Relaxed structures from a DFT study of one Pt atom on free-standing monolayer 1H-WSe2 with a vacancy of one W and three of its Se neighbours (cut from the upper face)

They can include metastable forms and reference structures, such as a clean host or a free molecule. Learned potentials proposed many of the starting structures, and made any amorphous part.

A slab (PtSe51W26), relaxed in r2SCAN+rVV10:
78
Lattice="14.8463 8.5715 0 -14.8463 8.5715 0 0 0 17" pbc="T T F"
Se -1.67 4.862 6.73
Se 9.789 7.582 6.736
Se -1.773 16.104 6.688
Se -3.256 1.924 6.774
Se 1.666 4.801 6.758
Se 0.001 7.689 6.832
Se -3.332 13.294 6.801
Se 4.907 4.711 6.865
Se -8.241 4.768 6.929
Se -4.954 4.766 6.871
Se -9.948 7.571 6.894
Se -6.626 7.616 6.906
Se 3.299 7.633 6.858
Se 6.56 7.605 6.853
Se -3.321 7.66 6.86
Se -11.651 10.301 6.932
Se -8.306 10.443 6.892
Se -4.98 10.472 6.875
Se -1.634 10.541 6.853
Se 1.665 10.535 6.87
Se 4.962 10.491 6.89
Se 8.262 10.492 6.86
Se -6.65 13.298 6.854
Se 3.349 13.385 6.87
Se 0.121 13.493 6.93
Se -0.006 1.641 7.089
W -1.52 3.026 8.344
W 11.477 8.511 8.33
W 1.507 2.991 8.4
W -0.005 5.726 8.449
W -1.732 14.335 8.441
W -4.885 2.84 8.495
W 4.886 2.822 8.542
W -3.275 5.727 8.508
W 3.261 5.706 8.515
W 6.556 5.698 8.519
W 9.879 5.719 8.471
W -4.961 8.582 8.548
W -1.657 8.62 8.507
W 1.658 8.607 8.514
W 4.943 8.566 8.535
W 8.243 8.56 8.492
W -6.637 11.409 8.54
W -3.311 11.445 8.52
W 0.016 11.479 8.529
W -6.572 5.711 8.571
W -11.542 8.343 8.634
W -8.291 8.552 8.574
W 6.629 11.413 8.559
W 3.318 11.458 8.554
W 1.888 14.348 8.639
W 4.946 14.286 8.611
Se 1.065 16.435 9.527
Pt 13.443 7.901 9.797
Se -3.021 1.826 10.042
Se 3.077 1.882 10.116
Se -0.007 7.628 10.142
Se 9.946 7.622 10.118
Se -0.016 13.456 10.145
Se -8.203 4.738 10.243
Se -4.881 4.722 10.188
Se 4.9 4.739 10.189
Se -1.588 4.754 10.152
Se 1.563 4.759 10.173
Se 8.236 4.773 10.168
Se -6.593 7.623 10.228
Se -3.28 7.63 10.184
Se 3.279 7.614 10.186
Se 6.604 7.607 10.181
Se 8.327 10.449 10.18
Se -8.306 10.482 10.215
Se -4.959 10.497 10.202
Se -1.642 10.52 10.185
Se 1.636 10.501 10.194
Se 4.967 10.458 10.212
Se -3.309 13.396 10.155
Se -9.911 7.616 10.308
Se 3.331 13.306 10.312

A slab (PtSe51W26), relaxed in r2SCAN+rVV10:
78
Lattice="14.8463 8.5715 0 -14.8463 8.5715 0 0 0 17" pbc="T T F"
Se -1.632 4.841 6.746
Se 9.839 7.566 6.746
Se -3.181 1.837 6.82
Se 1.696 4.883 6.772
Se -3.38 13.235 6.772
Se 3.271 1.895 6.898
Se -4.929 4.724 6.883
Se -8.248 4.763 6.922
Se 4.934 4.765 6.886
Se -9.943 7.605 6.9
Se -6.616 7.59 6.906
Se -3.315 7.622 6.884
Se 6.59 7.633 6.884
Se 0.007 7.691 6.871
Se 3.317 7.675 6.894
Se -4.987 10.434 6.894
Se -8.285 10.454 6.895
Se -1.659 10.489 6.886
Se 1.651 10.522 6.895
Se 4.966 10.508 6.906
Se 8.292 10.479 6.883
Se -6.655 13.294 6.871
Se -0.006 13.365 6.899
Se 3.29 13.382 6.9
Pt -13.556 7.828 7.101
Se 0.159 1.646 7.165
Se -1.34 16.186 7.174
W -1.454 3.01 8.349
W 1.584 3.094 8.428
W 11.513 8.327 8.35
W -1.888 14.225 8.429
W -4.841 2.796 8.502
W -3.255 5.685 8.524
W 0.017 5.731 8.481
W 6.575 5.724 8.543
W 3.289 5.753 8.549
W -1.668 8.589 8.543
W 8.296 8.55 8.525
W -3.338 11.42 8.55
W -4.954 14.264 8.482
W 4.925 2.871 8.553
W -9.92 5.728 8.58
W -6.567 5.687 8.568
W -11.574 8.542 8.572
W -4.963 8.544 8.565
W -8.271 8.557 8.571
W 1.66 8.618 8.554
W 4.967 8.6 8.565
W -6.633 11.398 8.555
W -0.023 11.444 8.553
W 6.638 11.417 8.568
W 3.301 11.458 8.571
W 1.663 14.326 8.572
Se -2.939 1.698 9.996
Se 3.126 1.957 10.146
Se -13.296 7.679 10.145
Se -0.13 13.459 10.147
Se -4.871 4.683 10.191
Se -1.568 4.707 10.171
Se -8.232 4.754 10.229
Se 1.601 4.818 10.224
Se 4.93 4.775 10.217
Se 8.24 4.764 10.182
Se -6.603 7.591 10.234
Se -3.29 7.583 10.209
Se -0.005 7.626 10.182
Se 6.635 7.632 10.209
Se 9.987 7.578 10.172
Se 3.305 7.654 10.224
Se -8.292 10.472 10.229
Se -4.975 10.455 10.224
Se -1.669 10.488 10.217
Se 1.632 10.519 10.229
Se 4.971 10.496 10.234
Se 8.357 10.45 10.191
Se -3.372 13.349 10.226
Se -9.923 7.638 10.254
Se 3.271 13.348 10.254

A slab (PtSe51W26), relaxed in r2SCAN+rVV10:
78
Lattice="14.8463 8.5715 0 -14.8463 8.5715 0 0 0 17" pbc="T T F"
Se 0.071 1.787 6.731
Se -1.521 16.175 6.726
Se -1.653 4.777 6.772
Se 1.673 4.771 6.791
Se 9.88 7.607 6.773
Se 11.612 10.434 6.815
Se -3.3 13.3 6.791
Se -4.954 4.732 6.9
Se 4.93 4.732 6.876
Se -10.016 7.607 6.949
Se -6.634 7.597 6.921
Se -3.315 7.611 6.883
Se 3.305 7.633 6.889
Se 6.594 7.628 6.883
Se 0.004 7.654 6.857
Se -11.615 10.393 6.905
Se -8.286 10.44 6.89
Se -4.963 10.456 6.889
Se -1.638 10.499 6.876
Se 1.658 10.518 6.89
Se 4.946 10.509 6.922
Se 8.266 10.488 6.9
Se -6.631 13.304 6.857
Se 0.034 13.423 6.905
Se 3.246 13.432 6.949
Se 6.565 13.347 6.954
Pt 0.343 16.931 8.166
W -1.475 2.891 8.364
W 1.497 2.904 8.415
W 11.604 8.395 8.365
W -1.769 14.385 8.415
W 4.911 2.834 8.544
W -3.268 5.67 8.525
W 0.007 5.692 8.468
W 3.274 5.692 8.528
W 6.583 5.707 8.53
W -1.656 8.58 8.53
W 1.648 8.595 8.543
W 8.297 8.559 8.525
W -6.625 11.411 8.543
W 9.975 11.378 8.529
W -3.298 11.453 8.528
W -0.004 11.462 8.544
W -4.931 14.283 8.468
W -6.59 5.697 8.588
W -11.67 8.524 8.627
W -8.295 8.564 8.584
W -4.957 8.557 8.56
W 4.952 8.577 8.56
W 6.613 11.421 8.589
W 3.278 11.464 8.584
W 4.899 14.308 8.625
W 1.624 14.406 8.627
Se 11.849 10.297 10.04
Se -1.563 4.661 10.149
Se 10.025 7.587 10.148
Se 3.117 1.942 10.169
Se -4.885 4.7 10.211
Se 1.57 4.706 10.172
Se 4.926 4.749 10.198
Se 8.265 4.773 10.169
Se -6.605 7.615 10.239
Se -3.281 7.585 10.198
Se -0.006 7.591 10.168
Se 3.284 7.602 10.203
Se 6.633 7.612 10.198
Se 8.329 10.444 10.211
Se -8.287 10.48 10.226
Se -4.947 10.49 10.203
Se -1.655 10.494 10.198
Se 1.622 10.498 10.226
Se 4.944 10.475 10.238
Se -3.295 13.422 10.172
Se -0.127 13.462 10.168
Se 1.452 16.299 10.233
Se -9.962 7.663 10.274
Se 6.599 13.328 10.26
Se 3.224 13.358 10.274

A slab (PtSe51W26), relaxed in r2SCAN+rVV10:
78
Lattice="14.8463 8.5715 0 -14.8463 8.5715 0 0 0 17" pbc="T T F"
Se -0.032 2.027 6.667
Se 1.738 16.103 6.668
Se 3.321 1.918 6.84
Se -1.684 4.809 6.885
Se 1.671 4.832 6.866
Se -9.827 7.604 6.867
Se 9.843 7.611 6.902
Se 11.531 10.48 6.883
Se -3.335 13.292 6.902
Se -0.006 13.319 6.882
Se 3.322 13.281 6.885
Se -4.952 4.744 6.99
Se 8.215 4.744 6.99
Se 4.941 4.758 6.98
Se -6.582 7.608 7.003
Se -3.308 7.627 7.006
Se 3.297 7.641 7.002
Se 6.577 7.616 7.009
Se -0.011 7.66 6.979
Se -8.256 10.473 6.98
Se -4.963 10.461 7.009
Se -1.656 10.486 7.002
Se 1.631 10.485 6.99
Se 4.951 10.467 7.006
Se 8.252 10.468 7.002
Se 6.627 13.305 6.979
Se 13.373 7.722 7.111
Pt 0.533 0.309 8.286
W -1.565 2.853 8.432
W 1.535 2.87 8.418
W -11.595 8.468 8.418
W 1.686 14.363 8.432
W 11.527 8.513 8.476
W -1.712 14.299 8.476
W 4.895 2.827 8.607
W -9.92 5.726 8.574
W -3.288 5.689 8.639
W -0.002 5.691 8.574
W 3.276 5.696 8.628
W 9.91 5.723 8.605
W -8.276 8.562 8.628
W 9.942 11.398 8.633
W -0.005 11.484 8.633
W 3.282 11.453 8.639
W -6.593 5.698 8.661
W 6.573 5.704 8.661
W -4.952 8.564 8.681
W -1.656 8.581 8.666
W 1.637 8.586 8.661
W 4.94 8.574 8.68
W 8.261 8.551 8.655
W -6.621 11.414 8.661
W 6.602 11.42 8.666
W -3.312 11.452 8.655
Se 3.052 1.764 10.123
Se -3.074 1.776 10.183
Se -1.584 4.635 10.226
Se 1.583 4.636 10.214
Se -10.041 7.626 10.215
Se 3.22 13.455 10.226
Se 0 13.594 10.183
Se -4.92 4.719 10.314
Se 4.897 4.711 10.303
Se 8.259 4.77 10.299
Se -6.634 7.611 10.322
Se -3.288 7.588 10.33
Se -0.007 7.575 10.295
Se 3.273 7.594 10.322
Se 6.605 7.61 10.332
Se 9.991 7.612 10.269
Se -8.319 10.459 10.303
Se -4.955 10.488 10.332
Se -1.641 10.524 10.316
Se 1.626 10.524 10.314
Se 4.926 10.503 10.33
Se 8.292 10.462 10.316
Se -3.26 13.42 10.269
Se 6.556 13.352 10.296
